Relaxed structures from a DFT study of the gas-phase oxidative addition Rh(C2H4)(acac) + SiH2Cl2 → Rh(SiH2Cl)(C2H4)(acac)Cl; acac: acetylacetonate

They can include metastable forms and fragments. Learned potentials proposed many of the starting structures.

A free molecule (7 C, 2 Cl, 13 H, 2 O, 1 Rh and 1 Si atoms, singlet), relaxed in ωB97X-D3(BJ):
26
pbc="F F F"
Rh -0.924 -0.274 -0.98
C -3.067 -0.26 -0.896
H -3.446 -0.668 -1.836
H -3.284 -0.826 0.016
C -2.649 1.056 -0.818
H -2.734 1.703 -1.694
H -2.526 1.554 0.147
C 3.163 -1.405 -0.407
H 3.137 -2.35 -0.97
H 3.591 -0.639 -1.072
H 3.8 -1.516 0.479
C 1.754 -0.999 -0.057
O 0.96 -0.953 -1.058
C 1.421 -0.71 1.273
H 2.217 -0.784 2.014
C 0.144 -0.355 1.737
C -0.07 -0.095 3.206
H 0.803 -0.369 3.813
H -0.955 -0.649 3.552
H -0.278 0.979 3.34
O -0.901 -0.216 1.02
Cl -1.003 -0.315 -3.297
Si -0.029 1.579 -1.966
H 1.262 1.347 -2.632
H -0.904 2.524 -2.678
Cl 0.518 2.641 -0.237
